Relaxed structures from a DFT study of the Al-terminated θ-CuAl2(110) / 8.2 N atoms per nm² / Al2-terminated θ-CuAl2(110) junction

They can include metastable forms and reference structures, such as a clean host or a free molecule. Learned potentials proposed many of the starting structures, and made any amorphous part.

The stack (Al68Cu37N5), relaxed in r2SCAN under constraints:
110
Lattice="8.3567 0 0 -4.0468 7.3115 0 0 0 39" pbc="T T F"
Al 3.536 1.273 6.5
Al -0.599 3.71 6.5
Al 3.624 6.147 6.5
Cu 1.425 0.054 7.27
Cu -0.642 1.273 7.27
Cu 5.647 2.492 7.27
Cu 3.58 3.71 7.27
Cu 1.513 4.929 7.27
Cu -0.555 6.147 7.27
Al 5.603 0.054 8.041
Al 1.469 2.492 8.041
Al -2.666 4.929 8.041
Al 0 0 9.392
Al 2.85 0.109 9.392
Al 4.222 2.437 9.392
Al -1.285 2.546 9.392
Al 0.088 4.874 9.392
Al 2.937 4.983 9.392
Al 5.603 0.054 10.744
Al 1.469 2.492 10.744
Al -2.666 4.929 10.744
Cu 1.428 0.036 11.491
Cu -0.645 1.27 11.505
Cu 5.651 2.495 11.507
Cu 3.581 3.711 11.494
Cu 1.509 4.943 11.498
Cu -0.551 6.151 11.511
Al 3.538 1.266 12.242
Al 3.62 6.139 12.229
Al -0.592 3.721 12.262
Al 6.222 1.206 13.594
Al 0.856 1.316 13.553
Al 2.113 3.701 13.582
Al 5.055 3.797 13.587
Al -1.926 6.134 13.669
Al 0.832 6.16 13.689
Al 3.643 6.17 14.884
Al 3.549 1.229 14.994
Al -0.622 3.82 15.021
Cu -0.589 1.376 15.506
Cu 3.547 3.668 15.548
Cu 1.415 0.104 15.772
Cu 5.659 2.539 15.794
Cu 1.542 4.918 15.855
Cu -0.57 6.154 16.032
Al 5.702 0.081 16.349
Al 5.534 5.023 16.515
Al 1.461 2.488 16.778
N 6.607 0.03 18.045
Al 7.041 1.892 17.96
Al 4.41 2.929 18.05
Al 2.846 5.518 17.969
Al 2.727 0.171 18.08
Al 0.198 4.804 18.137
N 2.769 2.071 18.19
N 0.187 2.912 18.241
N 4.556 4.813 18.176
N 5.66 2.226 19.204
Al 5.429 0.364 19.463
Al 1.539 2.608 19.481
Al -2.976 5.725 19.537
Cu -0.513 6.219 20.139
Al 1.775 5.102 20.784
Al 5.893 2.704 20.985
Al 1.676 0.313 21.223
Cu 3.872 6.331 21.597
Cu -0.317 3.943 21.675
Cu 5.846 0.165 21.841
Cu 3.808 1.411 21.797
Cu 1.746 2.711 21.803
Cu -2.381 5.1 21.769
Al -0.459 1.507 22.434
Al 3.854 3.904 22.411
Al -0.281 6.291 22.674
Al -3.081 6.355 23.845
Al 2.343 1.388 23.887
Al 5.232 1.486 23.88
Al -1.743 3.858 23.859
Al 1.08 3.932 23.868
Al 2.492 6.235 23.867
Al -0.38 1.443 25.17
Al 3.839 3.89 25.164
Al -0.296 6.313 25.324
Cu 5.866 0.225 25.97
Cu 3.798 1.443 25.97
Cu 1.731 2.662 25.97
Cu -0.336 3.88 25.97
Cu -2.403 5.099 25.97
Cu 3.886 6.317 25.97
Al 1.687 0.225 26.741
Al 5.909 2.662 26.741
Al 1.775 5.099 26.741
Al 4.441 0.17 28.092
Al 7.29 0.279 28.092
Al 0.306 2.607 28.092
Al 3.156 2.716 28.092
Al 4.529 5.045 28.092
Al -0.979 5.153 28.092
Al 1.687 0.225 29.443
Al 5.909 2.662 29.443
Al 1.775 5.099 29.443
Cu 5.866 0.225 30.214
Cu 3.798 1.443 30.214
Cu 1.731 2.662 30.214
Cu -0.336 3.88 30.214
Cu -2.403 5.099 30.214
Cu 3.886 6.317 30.214
Al -0.38 1.443 30.984
Al 3.842 3.88 30.984
Al -0.292 6.317 30.984

The stack (Al70Cu38N5), relaxed in r2SCAN under constraints:
113
Lattice="8.3567 0 0 -4.0468 7.3115 0 0 0 39" pbc="T T F"
Al 3.536 1.273 6.5
Al -0.599 3.71 6.5
Al 3.624 6.147 6.5
Cu 1.425 0.054 7.27
Cu -0.642 1.273 7.27
Cu 5.647 2.492 7.27
Cu 3.58 3.71 7.27
Cu 1.513 4.929 7.27
Cu -0.555 6.147 7.27
Al 5.603 0.054 8.041
Al 1.469 2.492 8.041
Al -2.666 4.929 8.041
Al 0 0 9.392
Al 2.85 0.109 9.392
Al 4.222 2.437 9.392
Al -1.285 2.546 9.392
Al 0.088 4.874 9.392
Al 2.937 4.983 9.392
Al 5.603 0.054 10.744
Al 1.469 2.492 10.744
Al -2.666 4.929 10.744
Cu 1.427 0.047 11.503
Cu -0.639 1.289 11.492
Cu 5.664 2.513 11.52
Cu 3.582 3.714 11.508
Cu 1.495 4.918 11.51
Cu -0.559 6.129 11.528
Al 3.541 1.273 12.121
Al 3.611 6.152 12.121
Al -0.585 3.703 12.332
Al 6.309 1.212 13.591
Al 0.768 1.327 13.608
Al 2.145 3.679 13.62
Al 4.999 3.767 13.625
Al -1.949 6.132 13.648
Al 0.859 6.16 13.647
Al 3.464 1.268 14.704
Al 3.661 6.139 14.686
Al -0.545 3.699 15.049
Cu 5.614 2.464 15.71
Cu 1.461 0.131 15.785
Cu -0.61 1.307 15.765
Cu 3.503 3.607 15.764
Cu 1.533 4.881 15.871
Cu -0.526 6.211 15.861
Al 5.702 0.018 16.103
Al -2.681 4.969 16.195
Al 1.349 2.515 16.809
Cu 3.671 6.262 17.105
Al 3.821 1.38 17.334
Al 6.429 2.593 17.94
Al 0.337 5.112 17.966
Al 1.134 0.076 18.25
Al 3.962 4.101 18.175
N 1.156 1.913 18.635
N -0.849 3.933 18.736
N 1.07 6 19.44
Al 2.723 6.942 19.38
N 6.593 1.516 19.489
N -1.98 6.608 19.646
Al 2.671 2.295 19.667
Al -0.153 2.527 19.823
Al -2.135 4.782 19.789
Al -0.226 7.246 19.887
Cu 3.898 4.092 20.585
Al 5.707 2.214 21.068
Al 1.439 5.009 21.076
Al -2.649 7.22 21.361
Cu 3.519 1.311 21.908
Cu 1.403 2.485 21.905
Cu 3.548 6.137 21.948
Cu -0.641 3.674 22.028
Cu 5.52 0.009 22.22
Cu 5.612 4.779 22.187
Al -0.677 1.222 22.784
Al -0.59 6.061 22.847
Al 3.468 3.688 22.992
Al 2.105 1.222 24.116
Al 0.797 3.684 24.15
Al -3.33 6.193 24.147
Al 4.902 1.324 24.195
Al 6.345 3.607 24.218
Al 2.187 6.034 24.195
Al -0.64 1.247 25.521
Al -0.554 6.124 25.53
Al 3.573 3.677 25.63
Cu 5.602 0.025 26.28
Cu 3.535 1.244 26.28
Cu 1.468 2.463 26.28
Cu -0.6 3.681 26.28
Cu -2.667 4.9 26.28
Cu 3.623 6.118 26.28
Al 1.424 0.025 27.05
Al 5.646 2.463 27.05
Al 1.511 4.9 27.05
Al 7.027 0.08 28.402
Al 0.043 2.408 28.402
Al 2.892 2.517 28.402
Al 4.265 4.845 28.402
Al -1.242 4.954 28.402
Al 0.131 7.283 28.402
Al 1.424 0.025 29.753
Al 5.646 2.463 29.753
Al 1.511 4.9 29.753
Cu 5.602 0.025 30.524
Cu 3.535 1.244 30.524
Cu 1.468 2.463 30.524
Cu -0.6 3.681 30.524
Cu -2.667 4.9 30.524
Cu 3.623 6.118 30.524
Al -0.643 1.244 31.294
Al 3.579 3.681 31.294
Al -0.556 6.118 31.294

The stack (Al68Cu37N5), relaxed in r2SCAN under constraints:
110
Lattice="8.3567 0 0 -4.0468 7.3115 0 0 0 39" pbc="T T F"
Al 3.536 1.273 6.5
Al -0.599 3.71 6.5
Al 3.624 6.147 6.5
Cu 1.425 0.054 7.27
Cu -0.642 1.273 7.27
Cu 5.647 2.492 7.27
Cu 3.58 3.71 7.27
Cu 1.513 4.929 7.27
Cu -0.555 6.147 7.27
Al 5.603 0.054 8.041
Al 1.469 2.492 8.041
Al -2.666 4.929 8.041
Al 0 0 9.392
Al 2.85 0.109 9.392
Al 4.222 2.437 9.392
Al -1.285 2.546 9.392
Al 0.088 4.874 9.392
Al 2.937 4.983 9.392
Al 5.603 0.054 10.744
Al 1.469 2.492 10.744
Al -2.666 4.929 10.744
Cu 1.427 0.043 11.49
Cu -0.645 1.274 11.487
Cu 5.654 2.495 11.505
Cu 3.58 3.707 11.491
Cu 1.505 4.937 11.487
Cu -0.557 6.14 11.513
Al 3.618 6.147 12.222
Al 3.538 1.261 12.255
Al -0.596 3.713 12.311
Al 6.243 1.205 13.596
Al 0.803 1.303 13.563
Al 2.094 3.686 13.56
Al 5.057 3.79 13.576
Al -1.945 6.144 13.667
Al 0.82 6.177 13.665
Al 3.606 6.174 14.877
Al 3.572 1.204 14.992
Al -0.703 3.838 15.121
Cu 3.549 3.696 15.514
Cu -0.623 1.398 15.582
Cu 1.373 0.095 15.763
Cu 5.582 2.488 15.789
Cu 1.469 4.92 15.783
Cu -0.603 6.22 16.048
Al 1.545 2.513 16.423
Al 5.462 5.036 16.507
Al 1.749 7.25 16.483
Al 6.796 1.989 17.899
Al 4.014 3.095 18.026
Al 0.26 5.056 18.09
N 6.615 0.11 18.222
Al 2.28 0.319 18.19
N 2.334 2.254 18.168
N 4.775 4.837 18.278
N -0.547 3.382 18.572
Al 3.942 6.379 18.967
N 5.309 2.33 19.193
Al 1.044 2.789 19.417
Al -2.126 4.193 19.365
Al 5.245 0.419 19.462
Cu -0.719 6.367 20.163
Al 1.183 0.223 20.834
Al 1.385 5.072 20.818
Al 5.342 2.527 21.171
Cu 3.44 6.278 21.542
Cu 5.524 5.051 21.645
Cu -0.806 3.853 21.686
Cu 5.353 0.102 21.826
Cu 3.265 1.292 21.767
Cu 1.251 2.603 21.759
Al 7.491 1.371 22.42
Al 3.354 3.848 22.394
Al -0.776 6.214 22.666
Al 6.13 3.8 23.828
Al 0.613 3.866 23.828
Al 2.03 6.182 23.821
Al 4.805 6.27 23.777
Al 1.856 1.308 23.854
Al 4.74 1.425 23.856
Al 7.507 1.374 25.149
Al 3.363 3.827 25.129
Al -0.774 6.248 25.315
Cu 5.389 0.16 25.938
Cu 3.322 1.378 25.938
Cu 1.255 2.597 25.938
Cu -0.812 3.816 25.938
Cu 5.477 5.034 25.938
Cu 3.41 6.253 25.938
Al 1.211 0.16 26.708
Al 5.433 2.597 26.708
Al 1.299 5.034 26.708
Al 3.964 0.105 28.059
Al 6.814 0.214 28.059
Al -0.17 2.543 28.059
Al 2.68 2.651 28.059
Al 4.052 4.98 28.059
Al -1.455 5.088 28.059
Al 1.211 0.16 29.411
Al 5.433 2.597 29.411
Al 1.299 5.034 29.411
Cu 5.389 0.16 30.181
Cu 3.322 1.378 30.181
Cu 1.255 2.597 30.181
Cu -0.812 3.816 30.181
Cu 5.477 5.034 30.181
Cu 3.41 6.253 30.181
Al 7.5 1.378 30.951
Al 3.366 3.816 30.951
Al -0.769 6.253 30.951

The stack (Al68Cu37N5), relaxed in r2SCAN under constraints:
110
Lattice="8.3567 0 0 -4.0468 7.3115 0 0 0 39" pbc="T T F"
Al 3.536 1.273 6.5
Al -0.599 3.71 6.5
Al 3.624 6.147 6.5
Cu 1.425 0.054 7.27
Cu -0.642 1.273 7.27
Cu 5.647 2.492 7.27
Cu 3.58 3.71 7.27
Cu 1.513 4.929 7.27
Cu -0.555 6.147 7.27
Al 5.603 0.054 8.041
Al 1.469 2.492 8.041
Al -2.666 4.929 8.041
Al 0 0 9.392
Al 2.85 0.109 9.392
Al 4.222 2.437 9.392
Al -1.285 2.546 9.392
Al 0.088 4.874 9.392
Al 2.937 4.983 9.392
Al 5.603 0.054 10.744
Al 1.469 2.492 10.744
Al -2.666 4.929 10.744
Cu 1.429 0.039 11.498
Cu -0.644 1.27 11.493
Cu 5.643 2.49 11.505
Cu 3.582 3.714 11.505
Cu 1.512 4.947 11.492
Cu -0.556 6.148 11.51
Al -0.598 3.716 12.232
Al 3.631 6.153 12.236
Al 3.532 1.264 12.265
Al 6.23 1.196 13.585
Al 0.838 1.291 13.575
Al 2.089 3.678 13.565
Al 5.077 3.796 13.587
Al -1.935 6.153 13.699
Al 0.821 6.174 13.662
Al 3.641 6.143 14.906
Al 3.559 1.19 15.024
Al -0.621 3.79 14.977
Cu -0.604 1.341 15.51
Cu 3.545 3.649 15.516
Cu 5.639 2.484 15.789
Cu 1.529 4.909 15.759
Cu 1.386 0.079 15.907
Cu -0.539 6.16 16.008
Al 5.592 4.95 16.433
Al 1.743 7.267 16.514
Al 1.474 2.538 16.748
Al 6.963 2.091 17.896
Al 4.288 3.082 17.974
Al 2.765 0.256 18.107
Al 0.229 4.872 18.065
N 6.762 0.213 18.163
N 2.736 2.152 18.205
N 0.181 2.977 18.166
N 4.761 4.902 18.181
Al 4.372 6.715 18.292
N 5.646 2.521 19.223
Al 5.457 0.452 19.458
Al 1.431 2.537 19.465
Al -2.333 4.529 19.506
Cu -0.47 6.198 20.07
Al 1.342 0.03 20.793
Al 1.504 4.932 20.964
Al 5.585 2.498 21.191
Cu 3.453 1.196 21.705
Cu 3.597 6.156 21.678
Cu 5.55 0.036 21.799
Cu 1.41 2.47 21.785
Cu -0.641 3.758 21.753
Cu -2.71 4.956 21.832
Al -0.668 1.252 22.424
Al 3.505 3.714 22.43
Al -0.595 6.143 22.657
Al 2.065 1.233 23.87
Al 4.889 1.308 23.867
Al 6.293 3.676 23.89
Al 0.799 3.772 23.856
Al 2.18 6.104 23.857
Al -3.364 6.224 23.875
Al -0.678 1.277 25.183
Al 3.527 3.731 25.173
Al -0.6 6.164 25.313
Cu 5.559 0.069 25.973
Cu 3.492 1.287 25.973
Cu 1.425 2.506 25.973
Cu -0.643 3.725 25.973
Cu -2.71 4.943 25.973
Cu 3.58 6.162 25.973
Al 1.381 0.069 26.744
Al 5.603 2.506 26.744
Al 1.469 4.943 26.744
Al 4.134 0.015 28.095
Al 6.984 0.123 28.095
Al 0 2.452 28.095
Al 2.85 2.56 28.095
Al 4.222 4.889 28.095
Al -1.285 4.998 28.095
Al 1.381 0.069 29.447
Al 5.603 2.506 29.447
Al 1.469 4.943 29.447
Cu 5.559 0.069 30.217
Cu 3.492 1.287 30.217
Cu 1.425 2.506 30.217
Cu -0.643 3.725 30.217
Cu -2.71 4.943 30.217
Cu 3.58 6.162 30.217
Al -0.686 1.287 30.987
Al 3.536 3.725 30.987
Al -0.599 6.162 30.987

The stack (Al70Cu38N5), relaxed in r2SCAN under constraints:
113
Lattice="8.3567 0 0 -4.0468 7.3115 0 0 0 39" pbc="T T F"
Al 3.536 1.273 6.5
Al -0.599 3.71 6.5
Al 3.624 6.147 6.5
Cu 1.425 0.054 7.27
Cu -0.642 1.273 7.27
Cu 5.647 2.492 7.27
Cu 3.58 3.71 7.27
Cu 1.513 4.929 7.27
Cu -0.555 6.147 7.27
Al 5.603 0.054 8.041
Al 1.469 2.492 8.041
Al -2.666 4.929 8.041
Al 0 0 9.392
Al 2.85 0.109 9.392
Al 4.222 2.437 9.392
Al -1.285 2.546 9.392
Al 0.088 4.874 9.392
Al 2.937 4.983 9.392
Al 5.603 0.054 10.744
Al 1.469 2.492 10.744
Al -2.666 4.929 10.744
Cu 1.426 0.048 11.507
Cu -0.649 1.256 11.503
Cu 5.639 2.473 11.51
Cu 3.579 3.707 11.5
Cu 1.52 4.951 11.509
Cu -0.55 6.157 11.501
Al -0.596 3.711 12.155
Al 3.523 1.269 12.259
Al 3.625 6.14 12.268
Al 6.276 1.215 13.637
Al 0.798 1.294 13.597
Al 2.102 3.669 13.587
Al 5.049 3.773 13.581
Al -1.958 6.124 13.635
Al 0.854 6.17 13.673
Al -0.615 3.772 14.811
Al 3.615 6.161 14.941
Al 3.564 1.242 14.964
Cu 3.569 3.729 15.538
Cu -0.586 1.385 15.634
Cu 1.363 0.002 15.833
Cu 5.633 2.516 15.8
Cu -0.569 6.129 15.799
Cu 1.478 4.896 15.929
Al 5.724 0.094 16.521
Al 1.635 2.5 16.547
Al 5.608 4.93 16.647
Cu -0.718 3.318 17.246
Al 2.856 0.258 17.717
Al -0.133 0.712 18.002
Al 4.456 2.789 18.036
Al 2.785 5.258 18.016
N 2.688 2.088 18.127
N 4.539 4.688 18.231
N 2.571 7.111 18.224
Al 0.237 4.955 18.691
N -0.204 6.75 19.077
N 5.346 2.134 19.545
Al 1.543 2.35 19.586
Al 5.487 0.255 19.667
Al -1.3 2.919 19.756
Al 5.01 5.302 19.903
Al -1.416 6.976 20.48
Cu 2.208 4.467 20.586
Al 4.424 2.774 21.141
Al 0.115 0.472 21.232
Cu 2.25 1.682 21.929
Cu 0.153 2.926 21.885
Cu -1.922 4.253 21.864
Al 0.275 5.386 21.891
Cu 2.349 6.679 21.93
Cu 4.245 5.254 22.143
Cu 4.322 0.518 22.224
Al 6.441 1.763 22.841
Al 2.294 4.024 23.05
Al -1.98 6.582 23.064
Al 0.79 1.687 24.133
Al 3.616 1.773 24.218
Al -0.538 4.142 24.17
Al 5.02 4.097 24.198
Al 3.702 6.664 24.176
Al 0.894 6.527 24.262
Al 6.392 1.729 25.541
Al 2.253 4.152 25.654
Al -1.888 6.6 25.659
Cu 4.276 0.501 26.306
Cu 2.208 1.72 26.306
Cu 0.141 2.938 26.306
Cu -1.926 4.157 26.306
Cu 4.363 5.376 26.306
Cu 2.296 6.594 26.306
Al 0.097 0.501 27.076
Al 4.32 2.938 27.076
Al 0.185 5.376 27.076
Al 2.851 0.447 28.427
Al 5.701 0.555 28.427
Al -1.284 2.884 28.427
Al 1.566 2.993 28.427
Al 2.939 5.321 28.427
Al -2.568 5.43 28.427
Al 0.097 0.501 29.779
Al 4.32 2.938 29.779
Al 0.185 5.376 29.779
Cu 4.276 0.501 30.549
Cu 2.208 1.72 30.549
Cu 0.141 2.938 30.549
Cu -1.926 4.157 30.549
Cu 4.363 5.376 30.549
Cu 2.296 6.594 30.549
Al 6.387 1.72 31.32
Al 2.252 4.157 31.32
Al -1.882 6.594 31.32

The stack (Al68Cu37N5), relaxed in r2SCAN under constraints:
110
Lattice="8.3567 0 0 -4.0468 7.3115 0 0 0 39" pbc="T T F"
Al 3.536 1.273 6.5
Al -0.599 3.71 6.5
Al 3.624 6.147 6.5
Cu 1.425 0.054 7.27
Cu -0.642 1.273 7.27
Cu 5.647 2.492 7.27
Cu 3.58 3.71 7.27
Cu 1.513 4.929 7.27
Cu -0.555 6.147 7.27
Al 5.603 0.054 8.041
Al 1.469 2.492 8.041
Al -2.666 4.929 8.041
Al 0 0 9.392
Al 2.85 0.109 9.392
Al 4.222 2.437 9.392
Al -1.285 2.546 9.392
Al 0.088 4.874 9.392
Al 2.937 4.983 9.392
Al 5.603 0.054 10.744
Al 1.469 2.492 10.744
Al -2.666 4.929 10.744
Cu 1.403 0.043 11.508
Cu -0.645 1.276 11.501
Cu 5.661 2.505 11.514
Cu 3.596 3.736 11.504
Cu 1.507 4.927 11.474
Cu -0.575 6.126 11.499
Al 3.536 1.273 12.104
Al -0.593 3.707 12.306
Al 3.609 6.157 12.3
Al 0.731 1.287 13.645
Al 2.139 3.624 13.559
Al 4.978 3.738 13.641
Al -1.978 6.103 13.622
Al 0.872 6.224 13.553
Al 6.322 1.269 13.652
Al 3.552 1.255 14.739
Al -0.63 3.663 15.015
Al 3.537 6.213 14.988
Cu 1.48 4.913 15.577
Cu 1.474 0.117 15.738
Cu -0.503 6.193 15.743
Cu 5.579 2.403 15.834
Cu 3.511 3.641 15.753
Cu -0.658 1.277 15.873
Al 5.613 4.934 16.131
Al 1.405 2.572 16.591
Al 1.686 7.277 16.758
Cu 3.505 1.273 17.18
Al 0.604 4.957 17.904
Al 4.792 3.155 18.146
Al -2.23 6.866 18.06
N 0.886 3.131 18.397
Al -0.489 1.798 18.468
N 1.76 6.395 18.474
N -0.892 5.734 18.832
N 0.327 0.119 19.123
N 6.328 2.71 19.213
Al 2.439 2.773 19.448
Al 3.338 6.042 19.4
Al 0.258 7.184 19.393
Al -1.468 4.391 19.906
Al 1.007 0.063 20.942
Al 5.598 2.343 20.982
Cu 3.319 1.207 21.362
Al 1.314 4.839 21.516
Cu 1.284 2.405 21.807
Cu 5.489 4.878 21.833
Cu 1.323 7.305 21.758
Cu 3.4 6.025 21.888
Cu -0.777 3.669 22.068
Al 3.509 3.507 22.501
Al -0.877 6.225 22.501
Al 7.498 1.184 22.598
Al 1.932 1.183 23.91
Al 4.687 1.203 23.89
Al 4.847 6.161 23.942
Al 6.067 3.548 23.987
Al 0.684 3.7 24.026
Al 1.988 6.084 23.964
Al 7.497 1.203 25.287
Al 3.373 3.621 25.269
Al -0.78 6.102 25.269
Cu 3.318 1.207 26.045
Cu 1.251 2.425 26.045
Cu -0.817 3.644 26.045
Cu 5.473 4.862 26.045
Cu 3.406 6.081 26.045
Cu 1.338 7.299 26.045
Al 5.429 2.425 26.816
Al 1.294 4.862 26.816
Al -2.84 7.299 26.816
Al 6.81 0.042 28.167
Al -0.174 2.371 28.167
Al 2.675 2.479 28.167
Al 4.048 4.808 28.167
Al -1.459 4.917 28.167
Al -0.087 7.245 28.167
Al 5.429 2.425 29.518
Al 1.294 4.862 29.518
Al -2.84 7.299 29.518
Cu 3.318 1.207 30.289
Cu 1.251 2.425 30.289
Cu -0.817 3.644 30.289
Cu 5.473 4.862 30.289
Cu 3.406 6.081 30.289
Cu 1.338 7.299 30.289
Al 7.496 1.207 31.059
Al 3.362 3.644 31.059
Al -0.773 6.081 31.059

The stack (Al70Cu38N5), relaxed in r2SCAN under constraints:
113
Lattice="8.3567 0 0 -4.0468 7.3115 0 0 0 39" pbc="T T F"
Al 3.536 1.273 6.5
Al -0.599 3.71 6.5
Al 3.624 6.147 6.5
Cu 1.425 0.054 7.27
Cu -0.642 1.273 7.27
Cu 5.647 2.492 7.27
Cu 3.58 3.71 7.27
Cu 1.513 4.929 7.27
Cu -0.555 6.147 7.27
Al 5.603 0.054 8.041
Al 1.469 2.492 8.041
Al -2.666 4.929 8.041
Al 0 0 9.392
Al 2.85 0.109 9.392
Al 4.222 2.437 9.392
Al -1.285 2.546 9.392
Al 0.088 4.874 9.392
Al 2.937 4.983 9.392
Al 5.603 0.054 10.744
Al 1.469 2.492 10.744
Al -2.666 4.929 10.744
Cu 1.42 0.045 11.503
Cu -0.645 1.256 11.515
Cu 5.64 2.481 11.49
Cu 3.58 3.713 11.502
Cu 1.524 4.943 11.512
Cu -0.545 6.158 11.489
Al 3.528 1.27 12.243
Al -0.595 3.709 12.15
Al 3.621 6.149 12.302
Al 6.336 1.215 13.634
Al 0.768 1.286 13.635
Al 2.132 3.635 13.594
Al 5.048 3.741 13.572
Al -1.965 6.111 13.592
Al 0.891 6.181 13.643
Al -0.53 3.658 14.775
Al 3.578 1.236 14.933
Al 3.601 6.22 15.012
Cu 3.588 3.671 15.564
Cu 5.696 2.439 15.728
Cu -0.55 6.112 15.687
Cu 1.461 0.093 15.756
Cu 1.524 4.897 15.855
Cu -0.557 1.351 15.961
Al -2.67 4.891 16.175
Al 5.627 0.082 16.547
Al 1.575 2.528 16.717
Cu -0.622 3.889 17.202
Cu 3.481 5.241 17.49
Al 3.013 0.274 17.83
Al 4.332 2.852 17.831
Al 0.166 0.036 18.137
N 2.66 2.088 18.241
Al 0.983 5.349 18.324
N 0.765 7.257 18.286
Al -2.571 4.845 18.95
N -2.248 6.718 18.922
N 7.627 1 19.444
N 5.469 2.765 19.358
Al -0.854 2.89 19.467
Al 5.743 0.809 19.663
Al 1.997 2.855 19.827
Al 3.115 5.241 19.967
Al -1.549 6.797 20.613
Al 0.074 0.667 21.136
Al 4.587 3.04 21.076
Al 0.599 5.336 21.17
Cu -1.618 4.359 21.774
Cu 4.69 5.544 21.844
Cu 4.492 0.548 21.867
Cu 2.383 1.639 21.934
Cu 0.359 2.985 21.873
Cu 2.514 6.628 21.992
Al 6.555 1.854 22.737
Al 2.526 4.151 22.736
Al -1.643 6.643 23.143
Al 3.85 1.847 24.033
Al 5.232 4.193 23.994
Al -0.283 4.256 24.03
Al 0.981 1.755 24.06
Al 1.097 6.607 24.063
Al 3.929 6.722 24.066
Al 6.594 1.808 25.406
Al 2.46 4.245 25.418
Al -1.675 6.676 25.688
Cu 4.485 0.584 26.17
Cu 2.417 1.802 26.17
Cu 0.35 3.021 26.17
Cu -1.717 4.239 26.17
Cu 4.572 5.458 26.17
Cu 2.505 6.676 26.17
Al 0.306 0.584 26.941
Al 4.529 3.021 26.941
Al 0.394 5.458 26.941
Al 3.06 0.529 28.292
Al 5.91 0.638 28.292
Al -1.075 2.966 28.292
Al 1.775 3.075 28.292
Al 3.148 5.404 28.292
Al -2.359 5.512 28.292
Al 0.306 0.584 29.643
Al 4.529 3.021 29.643
Al 0.394 5.458 29.643
Cu 4.485 0.584 30.414
Cu 2.417 1.802 30.414
Cu 0.35 3.021 30.414
Cu -1.717 4.239 30.414
Cu 4.572 5.458 30.414
Cu 2.505 6.676 30.414
Al 6.596 1.802 31.184
Al 2.461 4.239 31.184
Al -1.673 6.676 31.184

The stack (Al70Cu38N5), relaxed in r2SCAN under constraints:
113
Lattice="8.3567 0 0 -4.0468 7.3115 0 0 0 39" pbc="T T F"
Al 3.536 1.273 6.5
Al -0.599 3.71 6.5
Al 3.624 6.147 6.5
Cu 1.425 0.054 7.27
Cu -0.642 1.273 7.27
Cu 5.647 2.492 7.27
Cu 3.58 3.71 7.27
Cu 1.513 4.929 7.27
Cu -0.555 6.147 7.27
Al 5.603 0.054 8.041
Al 1.469 2.492 8.041
Al -2.666 4.929 8.041
Al 0 0 9.392
Al 2.85 0.109 9.392
Al 4.222 2.437 9.392
Al -1.285 2.546 9.392
Al 0.088 4.874 9.392
Al 2.937 4.983 9.392
Al 5.603 0.054 10.744
Al 1.469 2.492 10.744
Al -2.666 4.929 10.744
Cu 1.447 0.072 11.48
Cu -0.637 1.285 11.508
Cu 5.655 2.486 11.522
Cu 3.578 3.691 11.512
Cu 1.501 4.909 11.502
Cu -0.544 6.149 11.518
Al 3.627 6.143 12.063
Al 3.544 1.282 12.272
Al -0.595 3.712 12.29
Al 0.789 1.35 13.585
Al 2.159 3.692 13.649
Al 4.992 3.725 13.624
Al -1.957 6.098 13.571
Al 0.868 6.185 13.619
Al 6.307 1.264 13.656
Al 3.615 6.193 14.612
Al 3.541 1.327 14.942
Al -0.578 3.663 14.942
Cu 1.421 0.108 15.622
Cu -0.634 1.26 15.832
Cu 3.586 3.788 15.796
Cu 1.487 4.937 15.825
Cu -0.536 6.193 15.761
Cu 5.624 2.514 15.926
Al -2.619 5.003 16.056
Al 5.651 0.061 16.206
Al 1.47 2.514 16.342
Cu 3.695 6.202 16.993
Al 3.876 2.104 17.815
Al -0.365 4.548 17.789
Al -2.013 6.913 17.917
Cu 4.847 4.274 18.175
Al 2.415 4.588 18.328
Al 7.658 1.155 18.454
N 3.406 0.598 18.809
N -0.595 3.005 18.826
N 0.752 0.194 19.21
N 0.832 5.251 19.151
N 6.225 0.975 19.691
Al 6.069 2.904 19.745
Al 0.768 7.053 19.731
Al 2.088 1.187 20.046
Al 4.511 5.864 19.957
Al 0.469 3.711 20.217
Al 6.993 0.808 21.435
Al 3.004 3.293 21.517
Al -1.105 5.74 21.828
Cu 5.148 4.468 21.958
Cu 0.874 2.039 22.14
Cu -1.149 3.276 22.139
Cu 3.072 5.72 22.071
Cu 2.988 0.862 22.269
Cu 0.965 6.908 22.326
Al -3.269 6.957 22.924
Al 5.087 2.087 22.956
Al 1.013 4.473 23.017
Al -0.532 2.054 24.298
Al 2.316 2.182 24.301
Al -1.855 4.51 24.28
Al 3.727 4.509 24.252
Al 2.432 7.005 24.299
Al -0.496 6.874 24.365
Al 5.066 2.112 25.649
Al -3.213 6.966 25.629
Al 0.938 4.521 25.66
Cu 2.953 0.878 26.394
Cu 0.886 2.097 26.394
Cu -1.182 3.315 26.394
Cu 5.108 4.534 26.394
Cu 3.041 5.753 26.394
Cu 0.973 6.971 26.394
Al 7.131 0.878 27.164
Al 2.997 3.315 27.164
Al -1.138 5.753 27.164
Al 1.528 0.824 28.516
Al 4.378 0.933 28.516
Al 5.75 3.261 28.516
Al 0.243 3.37 28.516
Al 1.616 5.698 28.516
Al 4.466 5.807 28.516
Al 7.131 0.878 29.867
Al 2.997 3.315 29.867
Al -1.138 5.753 29.867
Cu 2.953 0.878 30.637
Cu 0.886 2.097 30.637
Cu -1.182 3.315 30.637
Cu 5.108 4.534 30.637
Cu 3.041 5.753 30.637
Cu 0.973 6.971 30.637
Al 5.064 2.097 31.408
Al 0.93 4.534 31.408
Al -3.205 6.971 31.408
